Relaxed point defects in AlSi29NC29 (P31m)

Each is one defect in a periodic cell, named by the atoms that it adds and removes. Nearby atoms may have rearranged, and its site needn't be the most stable one. Unless it was free, the lattice is the bulk crystal's, which may come from another functional.

One N vacancy (Al3C87N2Si87, charge -3), loosely relaxed in r2SCAN:
179
Lattice="7.9958 4.6164 0 0 9.2327 0 0 0 25.2347" pbc="T T T"
Al 7.926 13.712 0.013
C 5.244 3.079 1.849
C 0.029 6.143 1.866
C 5.282 6.165 1.899
C 2.73 7.642 1.897
C 7.956 7.658 1.914
C 2.612 10.701 1.908
N 2.642 4.585 1.992
N 5.33 9.228 1.989
Si 7.504 12.848 2.329
Si 1.747 3.039 2.517
Si 4.449 4.595 2.494
Si 1.765 6.157 2.497
Si 4.452 7.682 2.519
Si 7.126 9.27 2.505
Si 4.439 10.792 2.501
Si 7.069 6.027 2.591
Si 1.685 9.09 2.594
C 1.788 3.102 4.425
C 4.45 4.653 4.412
C 1.804 6.182 4.414
C 4.466 7.731 4.427
C 7.117 9.287 4.414
C 4.478 10.804 4.411
C 7.166 12.41 4.379
C 7.1 6.236 4.513
C 1.85 9.267 4.508
Si 0.036 0.06 5.022
Si 2.707 1.564 5.044
Si 5.393 3.12 4.969
Si 2.679 4.64 5.027
Si 0.008 6.233 4.978
Si 5.345 6.192 5.049
Si 2.693 7.724 5.049
Si 7.994 7.744 5.045
Si 5.349 9.266 5.032
C 5.352 3.102 6.924
C 2.678 4.635 6.947
C 0.013 6.185 6.929
C 5.343 9.253 6.949
C 0.02 0.032 6.966
C 2.686 1.572 6.961
C 0.019 3.112 6.962
C 5.331 6.173 6.965
C 2.684 7.704 6.964
Si 4.463 10.805 7.549
Si 7.126 12.343 7.541
Si 1.793 3.105 7.564
Si 4.457 4.633 7.552
Si 1.786 6.176 7.552
Si 7.121 6.182 7.554
Si 4.455 7.714 7.566
Si 1.794 9.259 7.553
Si 7.125 9.268 7.55
C 1.789 3.101 9.476
C 4.452 4.635 9.469
C 1.787 6.174 9.468
C 7.118 6.181 9.472
C 4.455 7.718 9.474
C 1.793 9.256 9.47
C 7.118 9.259 9.466
C 4.458 10.795 9.465
C 7.119 12.333 9.465
Si 0.011 0.018 10.078
Si 2.678 1.556 10.082
Si 0.008 3.098 10.083
Si 5.343 3.095 10.082
Si 2.675 4.633 10.087
Si 0.009 6.175 10.082
Si 5.34 6.172 10.083
Si 2.674 7.711 10.082
Si 5.342 9.252 10.083
C 0.004 0.005 11.984
C 2.67 1.543 11.986
C 0.003 3.083 11.988
C 5.335 3.082 11.986
C 2.669 4.621 11.99
C 0.004 6.161 11.987
C 5.334 6.159 11.988
C 2.668 7.698 11.987
C 5.334 9.238 11.987
Si 1.781 3.084 12.613
Si 4.447 4.623 12.613
Si 1.781 6.163 12.612
Si 7.112 6.162 12.612
Si 4.446 7.701 12.61
Si 1.781 9.24 12.61
Si 7.111 9.24 12.611
Si 4.447 10.779 12.611
Si 7.112 12.318 12.611
C 1.778 3.083 14.507
C 4.444 4.621 14.507
C 1.778 6.16 14.506
C 7.108 6.16 14.507
C 4.444 7.699 14.505
C 1.779 9.237 14.505
C 7.109 9.238 14.505
C 4.444 10.776 14.505
C 7.109 12.315 14.506
Si 0 0 15.14
Si 2.665 1.538 15.141
Si 0 3.078 15.143
Si 5.33 3.077 15.142
Si 2.664 4.617 15.143
Si 0 6.155 15.142
Si 5.33 6.155 15.143
Si 2.665 7.694 15.142
Si 5.33 9.233 15.14
C 2.658 4.602 17.026
C 5.324 6.142 17.027
C 2.659 7.681 17.026
C 7.989 7.679 17.028
C 5.324 9.219 17.024
C 2.658 10.758 17.026
C 7.989 10.758 17.027
C 5.323 12.297 17.026
C 7.989 13.836 17.024
Si 1.771 3.066 17.676
Si 4.434 4.606 17.673
Si 1.772 6.143 17.671
Si 7.102 6.142 17.674
Si 4.437 7.685 17.673
Si 1.769 9.222 17.673
Si 7.099 9.22 17.673
Si 4.435 10.758 17.672
Si 7.101 12.3 17.673
C 4.429 4.605 19.546
C 1.771 6.14 19.545
C 7.099 6.14 19.549
C 4.435 7.683 19.548
C 1.766 9.218 19.547
C 7.097 9.216 19.547
C 4.431 10.754 19.546
C 7.098 12.296 19.547
C 1.768 3.066 19.552
Si 2.654 4.598 20.216
Si 5.32 6.138 20.202
Si 2.655 7.676 20.201
Si 7.984 7.673 20.208
Si 5.32 9.216 20.214
Si 7.988 10.748 20.196
Si 2.652 10.751 20.205
Si 5.313 12.291 20.195
Si 7.984 13.829 20.212
C 5.299 12.279 22.049
C 2.647 4.584 22.094
C 5.316 6.125 22.064
C 2.652 7.663 22.062
C 7.979 7.656 22.073
C 5.316 9.205 22.091
C 2.641 10.737 22.068
C 7.985 10.729 22.051
C 7.974 13.808 22.083
Si 1.753 3.036 22.75
Si 4.44 4.591 22.739
Si 1.756 6.141 22.738
Si 4.424 7.657 22.741
Si 1.763 9.197 22.746
Si 7.107 9.201 22.745
Si 4.412 10.755 22.742
Si 7.07 12.25 22.716
Si 7.087 6.123 22.752
C 7.007 12.15 24.52
C 1.718 2.979 24.609
C 4.502 4.597 24.587
C 1.726 6.201 24.589
C 7.057 6.17 24.608
C 4.396 7.606 24.592
C 1.82 9.191 24.597
C 7.178 9.187 24.6
C 4.359 10.807 24.595
Al 2.647 4.587 25.204
Si 5.321 6.128 25.209
Si 7.971 7.642 25.216
Si 2.654 7.67 25.208
Al 5.318 9.213 25.193
Si 2.624 10.72 25.21
Si 7.98 10.741 25.204
Si 5.297 12.278 25.203

One N vacancy (Al3C87N2Si87, charge +1), loosely relaxed in r2SCAN:
179
Lattice="7.9958 4.6164 0 0 9.2327 0 0 0 25.2347" pbc="T T T"
C 2.665 1.552 1.877
C 0.012 3.084 1.879
C 5.315 3.078 1.878
C 0.007 6.139 1.879
C 5.313 6.157 1.884
C 2.678 7.679 1.883
N 2.666 4.617 1.987
N 5.33 9.23 1.99
Si 1.783 3.088 2.53
Si 4.438 4.619 2.53
Si 1.78 6.153 2.53
Si 7.065 6.223 2.545
Si 4.444 7.698 2.532
Si 1.856 9.23 2.546
Si 7.097 9.23 2.539
Si 4.447 10.761 2.54
Si 7.074 12.25 2.548
C 1.783 3.089 4.41
C 4.435 4.621 4.411
C 1.783 6.152 4.411
C 7.111 6.153 4.412
C 4.447 7.704 4.412
C 1.773 9.235 4.413
C 7.101 9.237 4.415
C 4.448 10.768 4.416
C 7.11 12.317 4.416
Si 2.666 1.547 5.054
Si 0.008 3.083 5.054
Si 5.323 3.081 5.056
Si 2.666 4.617 5.066
Si 0.007 6.15 5.056
Si 5.322 6.153 5.055
Si 2.668 7.685 5.055
Si 0 9.232 5.063
Si 5.33 9.231 5.07
C 2.664 4.611 6.944
C -0.001 6.15 6.937
C 5.33 6.149 6.937
C 2.663 7.689 6.937
C 7.994 7.688 6.936
C 5.329 9.227 6.946
C 2.663 10.766 6.936
C 5.328 12.306 6.937
C 7.994 13.843 6.939
Si 1.776 3.075 7.582
Si 4.442 4.615 7.582
Si 1.777 6.154 7.582
Si 7.107 6.154 7.58
Si 4.441 7.692 7.581
Si 1.778 9.231 7.58
Si 7.108 9.231 7.581
Si 4.442 10.77 7.58
Si 7.106 12.307 7.58
C 1.778 3.081 9.464
C 4.444 4.621 9.464
C 1.778 6.16 9.464
C 7.109 6.159 9.463
C 4.444 7.698 9.463
C 1.778 9.236 9.462
C 7.109 9.236 9.463
C 4.443 10.775 9.463
C 7.109 12.314 9.462
Si 0 0 10.101
Si 2.666 1.539 10.102
Si 0 3.078 10.102
Si 5.331 3.077 10.102
Si 2.665 4.617 10.102
Si 0 6.155 10.102
Si 5.331 6.156 10.103
Si 2.666 7.694 10.102
Si 5.331 9.233 10.102
C 2.664 4.611 11.988
C 5.329 6.149 11.988
C 2.663 7.688 11.988
C 7.994 7.688 11.987
C 5.329 9.227 11.988
C 2.663 10.766 11.987
C 7.994 10.766 11.987
C 5.329 12.305 11.987
C 7.994 13.844 11.987
Si 1.776 3.076 12.623
Si 4.442 4.615 12.624
Si 1.776 6.154 12.623
Si 7.107 6.153 12.623
Si 4.442 7.692 12.623
Si 1.776 9.231 12.623
Si 7.108 9.231 12.623
Si 4.442 10.771 12.622
Si 7.107 12.309 12.622
C 1.778 3.082 14.512
C 4.444 4.621 14.513
C 1.778 6.16 14.512
C 7.109 6.16 14.512
C 4.444 7.698 14.512
C 1.779 9.237 14.511
C 7.109 9.237 14.512
C 4.444 10.776 14.511
C 7.109 12.314 14.511
Si 0.001 0 15.142
Si 2.666 1.539 15.144
Si 0 3.078 15.144
Si 5.331 3.078 15.144
Si 2.666 4.617 15.144
Si 0 6.156 15.144
Si 5.331 6.156 15.144
Si 2.666 7.695 15.144
Si 5.331 9.233 15.144
C 2.664 4.611 17.035
C 5.329 6.15 17.037
C 2.664 7.689 17.037
C 7.994 7.689 17.037
C 5.329 9.228 17.035
C 2.664 10.767 17.037
C 7.995 10.767 17.037
C 5.329 12.306 17.037
C 7.994 13.844 17.034
Si 1.777 3.077 17.665
Si 4.44 4.615 17.665
Si 1.778 6.153 17.665
Si 7.108 6.152 17.664
Si 4.443 7.694 17.664
Si 1.775 9.232 17.664
Si 7.106 9.232 17.664
Si 4.443 10.769 17.664
Si 7.108 12.311 17.664
C 1.779 3.084 19.56
C 4.441 4.621 19.56
C 1.78 6.158 19.56
C 7.11 6.158 19.562
C 4.445 7.7 19.559
C 1.777 9.237 19.561
C 7.106 9.237 19.56
C 4.445 10.774 19.559
C 7.11 12.316 19.56
Si 0.001 0 20.191
Si 2.667 1.54 20.18
Si 0.001 3.079 20.18
Si 5.33 3.078 20.179
Si 2.666 4.617 20.194
Si 0.001 6.155 20.18
Si 5.33 6.156 20.18
Si 2.667 7.694 20.18
Si 5.331 9.233 20.195
C -0.001 3.074 22.072
C 2.664 4.611 22.102
C 0 6.147 22.072
C 5.326 6.15 22.072
C 2.665 7.686 22.072
C 5.329 9.227 22.103
C 2.665 10.768 22.072
C 5.326 12.306 22.071
C 7.994 13.844 22.111
Si 1.771 3.067 22.712
Si 4.453 4.615 22.713
Si 1.771 6.164 22.713
Si 7.094 6.174 22.698
Si 4.436 7.682 22.713
Si 1.801 9.23 22.698
Si 7.119 9.231 22.712
Si 4.436 10.781 22.712
Si 7.095 12.287 22.696
C 1.739 3.014 24.598
C 4.526 4.62 24.6
C 1.736 6.231 24.6
C 7.055 6.246 24.605
C 4.406 7.631 24.598
C 1.879 9.234 24.604
C 7.19 9.234 24.598
C 4.401 10.845 24.598
C 7.061 12.229 24.599
Al 0 0.001 24.953
Al 2.666 4.618 25.15
Al 5.331 9.234 25.15
Si 2.67 1.549 25.163
Si 0.006 3.087 25.165
Si 5.321 3.079 25.163
Si 0.006 6.147 25.164
Si 5.32 6.158 25.17
Si 2.672 7.687 25.169

One N vacancy (Al3C87N2Si87, charge -1), loosely relaxed in r2SCAN:
179
Lattice="7.9958 4.6164 0 0 9.2327 0 0 0 25.2347" pbc="T T T"
C 0.015 6.117 1.878
C 5.25 6.177 1.873
C 2.739 7.608 1.887
C 7.975 7.701 1.88
C 2.618 10.699 1.902
C 5.365 12.306 1.888
N 2.665 4.561 1.985
N 5.331 9.225 1.988
Si 7.037 6.098 2.429
Si 1.751 3.03 2.517
Si 4.454 4.603 2.506
Si 1.792 6.121 2.508
Si 4.45 7.685 2.527
Si 7.11 9.232 2.517
Si 4.444 10.763 2.522
Si 7.337 12.435 2.499
Si 1.715 9.015 2.557
C 1.786 3.073 4.41
C 4.446 4.619 4.403
C 1.798 6.143 4.407
C 7.119 6.149 4.396
C 4.461 7.702 4.418
C 7.11 9.243 4.41
C 4.464 10.771 4.412
C 7.145 12.341 4.409
C 1.801 9.222 4.455
Si 2.675 4.605 5.039
Si 0.016 6.164 5.021
Si 5.349 6.152 5.025
Si 2.683 7.683 5.047
Si 7.995 7.687 5.019
Si 5.342 9.233 5.048
Si 2.683 10.763 5.034
Si 5.357 12.317 5.012
Si 0.019 0.012 5.051
C 0.006 3.073 6.929
C 2.673 4.609 6.937
C 5.339 6.15 6.933
C 0.008 6.153 6.929
C 2.676 7.683 6.945
C 5.338 9.229 6.943
C 2.676 10.769 6.938
C 5.343 12.306 6.925
C 0.009 9.235 6.951
Si 1.783 3.075 7.56
Si 4.453 4.614 7.556
Si 1.785 6.152 7.562
Si 7.115 6.157 7.562
Si 4.452 7.69 7.564
Si 1.788 9.232 7.564
Si 7.118 9.233 7.558
Si 4.452 10.775 7.56
Si 7.118 12.312 7.558
C 1.784 3.083 9.46
C 4.451 4.622 9.457
C 1.784 6.16 9.46
C 7.114 6.163 9.462
C 4.451 7.699 9.463
C 1.786 9.238 9.463
C 7.116 9.24 9.459
C 4.451 10.779 9.46
C 7.115 12.316 9.459
Si 0.006 0.003 10.087
Si 0.006 3.08 10.088
Si 5.338 3.081 10.087
Si 2.672 4.618 10.086
Si 0.006 6.158 10.087
Si 5.337 6.157 10.089
Si 2.671 7.696 10.089
Si 5.337 9.236 10.087
Si 2.672 10.774 10.088
C 0.002 3.076 11.984
C 2.667 4.614 11.983
C 0.002 6.153 11.983
C 5.332 6.153 11.985
C 2.667 7.691 11.985
C 0.002 9.231 11.984
C 5.332 9.231 11.984
C 2.667 10.77 11.984
C 5.332 12.308 11.984
Si 1.779 3.079 12.615
Si 4.444 4.618 12.615
Si 1.779 6.156 12.615
Si 7.11 6.158 12.615
Si 4.445 7.696 12.616
Si 1.78 9.235 12.615
Si 7.11 9.235 12.616
Si 4.445 10.774 12.616
Si 7.11 12.312 12.614
C 1.779 3.085 14.509
C 4.444 4.624 14.508
C 1.779 6.163 14.509
C 7.109 6.162 14.509
C 4.444 7.701 14.51
C 1.778 9.24 14.509
C 7.109 9.24 14.509
C 4.444 10.779 14.509
C 7.109 12.318 14.507
Si 0 0.004 15.144
Si 2.666 1.542 15.144
Si 0 3.081 15.144
Si 5.331 3.081 15.143
Si 2.666 4.62 15.142
Si 0 6.16 15.143
Si 5.331 6.159 15.144
Si 2.665 7.698 15.144
Si 5.331 9.237 15.144
C 2.661 1.537 17.035
C 5.326 3.075 17.034
C 2.661 4.614 17.032
C 7.991 4.615 17.033
C 5.326 6.154 17.035
C 2.66 7.692 17.035
C 7.992 7.693 17.034
C 5.326 9.231 17.034
C 7.992 10.77 17.034
Si 1.775 3.08 17.673
Si 4.437 4.617 17.672
Si 1.774 6.156 17.673
Si 7.105 6.157 17.672
Si 4.439 7.698 17.673
Si 1.772 9.235 17.673
Si 7.103 9.236 17.672
Si 4.439 10.773 17.674
Si 7.104 12.313 17.671
C 1.774 3.085 19.559
C 4.436 4.623 19.558
C 1.774 6.161 19.56
C 7.103 6.162 19.559
C 4.437 7.704 19.559
C 1.769 9.241 19.56
C 7.101 9.243 19.559
C 4.438 10.778 19.562
C 7.104 12.321 19.559
Si 2.658 1.54 20.201
Si 5.326 3.081 20.199
Si 2.659 4.619 20.208
Si 7.988 4.621 20.209
Si 5.322 6.159 20.193
Si 2.657 7.699 20.199
Si 7.99 7.7 20.194
Si 5.324 9.238 20.209
Si 7.99 10.778 20.198
C 2.651 1.531 22.084
C 5.321 3.074 22.081
C 2.654 4.611 22.101
C 7.98 4.621 22.105
C 5.313 6.155 22.068
C 2.649 7.694 22.078
C 7.986 7.697 22.07
C 5.319 9.234 22.1
C 7.985 10.775 22.077
Si 1.76 3.066 22.734
Si 4.444 4.617 22.732
Si 1.762 6.165 22.733
Si 7.082 6.179 22.721
Si 4.424 7.69 22.725
Si 1.768 9.231 22.745
Si 7.109 9.239 22.729
Si 4.424 10.784 22.74
Si 7.095 12.308 22.738
C 1.726 3.006 24.603
C 4.516 4.62 24.598
C 1.732 6.223 24.6
C 7.029 6.266 24.585
C 4.386 7.646 24.586
C 1.824 9.227 24.637
C 7.177 9.25 24.594
C 4.384 10.848 24.612
C 7.065 12.258 24.625
Si 2.645 1.53 25.206
Si 5.32 3.082 25.204
Al 2.658 4.605 25.18
Al 7.94 4.672 25.185
Si 0.001 6.155 25.194
Si 5.295 6.171 25.183
Si 2.66 7.682 25.199
Si 7.981 7.712 25.184
Al 5.321 9.236 25.18

One N vacancy (Al3C87N2Si87, charge -2, atomic moments summing to 0.4 μB), loosely relaxed in r2SCAN:
179
Lattice="7.9958 4.6164 0 0 9.2327 0 0 0 25.2347" pbc="T T T"
C 5.318 3.078 1.87
C 0.011 6.147 1.874
C 5.264 6.174 1.893
C 2.734 7.633 1.894
C 7.964 7.67 1.903
C 2.622 10.704 1.905
N 2.649 4.578 1.989
N 5.331 9.232 1.99
Si 7.392 12.653 2.39
Si 1.75 3.034 2.52
Si 4.449 4.602 2.5
Si 1.774 6.148 2.502
Si 7.045 6.05 2.537
Si 4.451 7.69 2.525
Si 7.118 9.253 2.512
Si 4.443 10.783 2.512
Si 1.693 9.064 2.571
C 1.787 3.095 4.418
C 4.447 4.644 4.406
C 1.802 6.17 4.408
C 4.463 7.724 4.423
C 7.115 9.276 4.412
C 4.475 10.797 4.411
C 7.162 12.396 4.368
C 7.106 6.206 4.469
C 1.827 9.253 4.481
Si 0.03 0.048 5.041
Si 0 3.111 5.035
Si 5.38 3.113 4.983
Si 2.677 4.63 5.031
Si 0.012 6.213 4.99
Si 5.344 6.18 5.041
Si 2.688 7.712 5.046
Si 5.347 9.257 5.038
Si 2.697 10.788 5.037
C 2.683 1.56 6.948
C 0.013 3.101 6.947
C 5.35 3.095 6.917
C 2.675 4.628 6.94
C 0.011 6.178 6.921
C 5.341 9.246 6.943
C 0.016 0.023 6.957
C 5.335 6.169 6.95
C 2.681 7.701 6.953
Si 7.123 12.334 7.548
Si 1.789 3.096 7.56
Si 4.455 4.63 7.551
Si 1.786 6.171 7.553
Si 7.119 6.177 7.557
Si 4.454 7.709 7.565
Si 1.793 9.252 7.557
Si 7.122 9.259 7.551
Si 4.46 10.797 7.551
C 1.788 3.096 9.465
C 4.453 4.632 9.46
C 1.786 6.172 9.46
C 7.117 6.176 9.465
C 4.454 7.713 9.468
C 1.79 9.251 9.464
C 7.118 9.255 9.46
C 4.456 10.792 9.459
C 7.118 12.329 9.459
Si 0.009 0.015 10.081
Si 2.677 1.553 10.082
Si 0.008 3.093 10.083
Si 5.341 3.091 10.083
Si 2.674 4.629 10.084
Si 0.008 6.17 10.083
Si 5.339 6.168 10.084
Si 2.674 7.707 10.083
Si 5.341 9.249 10.084
C 0.004 0.003 11.983
C 2.669 1.542 11.983
C 0.004 3.081 11.984
C 5.334 3.081 11.983
C 2.669 4.619 11.984
C 0.003 6.159 11.984
C 5.334 6.157 11.984
C 2.668 7.696 11.984
C 5.334 9.236 11.985
Si 1.781 3.083 12.613
Si 4.446 4.622 12.613
Si 1.781 6.161 12.613
Si 7.111 6.161 12.612
Si 4.446 7.699 12.612
Si 1.781 9.239 12.612
Si 7.112 9.239 12.613
Si 4.446 10.778 12.613
Si 7.112 12.316 12.612
C 1.779 3.083 14.507
C 4.444 4.622 14.508
C 1.779 6.161 14.507
C 7.109 6.161 14.507
C 4.444 7.7 14.506
C 1.779 9.238 14.506
C 7.109 9.238 14.507
C 4.444 10.777 14.507
C 7.109 12.316 14.507
Si 0 0.001 15.142
Si 2.665 1.539 15.143
Si 0 3.078 15.143
Si 5.331 3.078 15.143
Si 2.665 4.617 15.142
Si 0 6.156 15.143
Si 5.331 6.156 15.144
Si 2.666 7.695 15.143
Si 5.331 9.233 15.143
C 2.659 4.605 17.029
C 5.325 6.145 17.032
C 2.659 7.683 17.031
C 7.991 7.683 17.031
C 5.325 9.222 17.03
C 2.659 10.761 17.031
C 7.991 10.76 17.031
C 5.324 12.3 17.031
C 7.99 13.839 17.029
Si 1.772 3.07 17.676
Si 4.435 4.609 17.674
Si 1.773 6.146 17.674
Si 7.103 6.146 17.674
Si 4.438 7.688 17.674
Si 1.77 9.225 17.674
Si 7.101 9.224 17.674
Si 4.436 10.763 17.674
Si 7.102 12.303 17.672
C 1.77 3.07 19.558
C 4.432 4.611 19.554
C 1.773 6.146 19.555
C 7.101 6.146 19.555
C 4.436 7.689 19.556
C 1.767 9.225 19.555
C 7.097 9.224 19.554
C 4.434 10.761 19.555
C 7.099 12.302 19.553
Si 2.655 4.603 20.214
Si 5.322 6.143 20.201
Si 2.656 7.683 20.202
Si 7.986 7.68 20.203
Si 5.321 9.221 20.214
Si 2.654 10.757 20.204
Si 7.988 10.757 20.197
Si 5.317 12.298 20.197
Si 7.985 13.835 20.211
C 2.649 4.591 22.099
C 5.316 6.133 22.071
C 2.65 7.672 22.073
C 7.981 7.666 22.076
C 5.317 9.213 22.099
C 2.644 10.744 22.077
C 7.985 10.742 22.063
C 5.306 12.287 22.063
C 7.977 13.821 22.094
Si 1.756 3.045 22.745
Si 4.44 4.598 22.737
Si 1.758 6.147 22.738
Si 7.087 6.139 22.745
Si 4.424 7.666 22.736
Si 1.765 9.207 22.748
Si 7.109 9.211 22.739
Si 4.416 10.763 22.742
Si 7.08 12.269 22.72
C 1.721 2.987 24.609
C 4.508 4.603 24.595
C 1.727 6.208 24.597
C 7.049 6.196 24.612
C 4.394 7.618 24.592
C 1.822 9.201 24.619
C 7.179 9.206 24.601
C 4.37 10.822 24.604
C 7.031 12.189 24.558
Al 2.651 4.592 25.193
Si 5.31 6.142 25.204
Si 2.66 7.67 25.207
Si 7.976 7.664 25.206
Al 5.32 9.22 25.189
Si 2.634 10.735 25.209
Si 7.985 10.749 25.198
Si 5.308 12.29 25.2
Al 7.937 13.777 25.22

One C vacancy (Al3C86N3Si87, charge -4), loosely relaxed in r2SCAN:
179
Lattice="7.9958 4.6164 0 0 9.2327 0 0 0 25.2347" pbc="T T T"
Al 2.683 4.621 0.022
Al 5.327 9.246 0.024
Al 7.993 13.837 0.021
Si 0.001 3.076 0.076
C 2.584 1.563 1.889
N 2.839 4.794 1.923
C 0.022 6.067 1.885
C 5.403 6.212 1.888
C 2.665 7.701 1.898
N 0.058 9.017 1.94
N 5.128 9.29 1.947
C 5.33 12.309 1.888
Si 1.322 2.915 2.524
Si 4.492 4.679 2.484
Si 1.825 6.124 2.476
Si 7.2 6.588 2.523
Si 4.454 7.746 2.482
Si 7.435 8.932 2.518
Si 1.727 9.224 2.483
Si 4.369 10.786 2.49
Si 7.134 12.237 2.485
C 4.45 4.626 4.411
C 1.79 6.147 4.407
C 4.449 7.714 4.412
C 1.761 9.233 4.411
C 4.431 10.778 4.413
C 7.112 12.307 4.411
C 1.78 3.056 4.486
C 7.079 6.167 4.48
C 7.128 9.255 4.483
Si 2.655 1.538 5.022
Si 5.331 3.078 4.999
Si 2.664 4.588 4.995
Si 7.971 4.633 5
Si 0.006 6.152 5.019
Si 5.329 6.161 5.023
Si 2.665 7.694 4.999
Si 7.994 7.694 5.049
Si 5.357 9.248 4.999
C 2.665 4.611 6.944
C 2.664 7.689 6.938
C 5.328 9.23 6.947
C 5.329 12.305 6.939
C 7.992 13.843 6.947
C 0.008 6.16 6.957
C 5.313 6.154 6.96
C 7.993 7.688 6.986
C 2.667 10.751 6.96
Si 1.778 3.072 7.542
Si 4.436 4.615 7.544
Si 1.782 6.154 7.543
Si 7.1 6.154 7.544
Si 4.438 7.698 7.545
Si 1.773 9.226 7.545
Si 7.109 9.235 7.543
Si 4.442 10.766 7.545
Si 7.11 12.312 7.544
C 1.781 3.081 9.47
C 4.444 4.618 9.469
C 1.781 6.159 9.469
C 7.106 6.157 9.472
C 4.441 7.7 9.47
C 1.776 9.234 9.47
C 7.108 9.241 9.47
C 4.445 10.777 9.469
C 7.106 12.315 9.469
Si 2.666 1.538 10.074
Si 0 3.078 10.072
Si 5.331 3.078 10.078
Si 2.666 4.615 10.076
Si 7.994 4.617 10.077
Si 0.001 6.157 10.075
Si 5.329 6.155 10.076
Si 2.665 7.694 10.078
Si 5.332 9.235 10.075
C 2.664 4.611 11.987
C 5.328 6.15 11.987
C 2.664 7.689 11.988
C 7.994 7.689 11.984
C 5.329 9.228 11.986
C 2.664 10.765 11.986
C 7.995 10.767 11.986
C 5.329 12.305 11.988
C 7.994 13.844 11.987
Si 1.776 3.075 12.607
Si 4.442 4.615 12.609
Si 1.777 6.154 12.608
Si 7.107 6.154 12.607
Si 4.442 7.693 12.608
Si 1.776 9.231 12.609
Si 7.107 9.231 12.606
Si 4.442 10.77 12.609
Si 7.107 12.309 12.609
C 1.778 3.082 14.504
C 4.444 4.621 14.506
C 1.778 6.159 14.504
C 7.109 6.16 14.504
C 4.444 7.698 14.505
C 1.779 9.237 14.505
C 7.11 9.237 14.503
C 4.444 10.776 14.505
C 7.109 12.314 14.505
Si 0 0.001 15.141
Si 2.666 1.54 15.142
Si 0.001 3.078 15.142
Si 5.331 3.078 15.143
Si 2.666 4.617 15.142
Si 0.001 6.155 15.142
Si 5.331 6.156 15.143
Si 2.666 7.694 15.142
Si 5.332 9.233 15.141
C -0.001 3.072 17.025
C 2.665 4.611 17.024
C 5.33 6.151 17.026
C 2.665 7.689 17.025
C -0.001 9.228 17.023
C 5.33 9.228 17.023
C 2.664 10.767 17.025
C 7.995 10.767 17.025
C 5.33 12.305 17.026
Si 1.778 3.078 17.677
Si 4.442 4.615 17.677
Si 1.778 6.153 17.676
Si 7.109 6.153 17.677
Si 4.443 7.695 17.677
Si 1.776 9.231 17.677
Si 7.107 9.231 17.677
Si 4.443 10.769 17.677
Si 7.109 12.31 17.677
C 1.781 3.085 19.548
C 4.444 4.621 19.547
C 1.781 6.158 19.546
C 7.111 6.158 19.547
C 4.446 7.701 19.546
C 1.778 9.237 19.546
C 7.108 9.237 19.546
C 4.445 10.775 19.547
C 7.111 12.316 19.546
Si 2.666 1.539 20.208
Si 0.002 3.078 20.21
Si 5.332 3.078 20.208
Si 2.668 4.618 20.22
Si 0.002 6.155 20.208
Si 5.332 6.156 20.208
Si 2.667 7.694 20.208
Si 0.002 9.232 20.22
Si 5.332 9.234 20.22
C 0.001 3.072 22.063
C 2.668 4.613 22.087
C 0.001 6.148 22.061
C 5.332 6.153 22.061
C 2.667 7.69 22.063
C 0 9.224 22.086
C 5.328 9.23 22.086
C 2.662 10.767 22.062
C 5.331 12.305 22.064
Si 4.459 4.619 22.749
Si 1.773 6.164 22.747
Si 4.44 7.686 22.749
Si 1.788 9.232 22.749
Si 1.77 3.071 22.757
Si 7.108 6.165 22.754
Si 7.119 9.226 22.756
Si 4.432 10.782 22.751
Si 7.105 12.294 22.75
C 1.746 3.031 24.589
C 4.537 4.628 24.59
C 1.742 6.227 24.588
C 7.081 6.217 24.586
C 4.411 7.636 24.591
C 1.855 9.237 24.59
C 7.176 9.232 24.589
C 4.393 10.85 24.594
C 7.074 12.235 24.592
Si 2.646 1.557 25.209
Si 5.332 3.08 25.193
Si 0.003 6.13 25.205
Si 5.36 6.168 25.206
Si 2.667 7.698 25.205
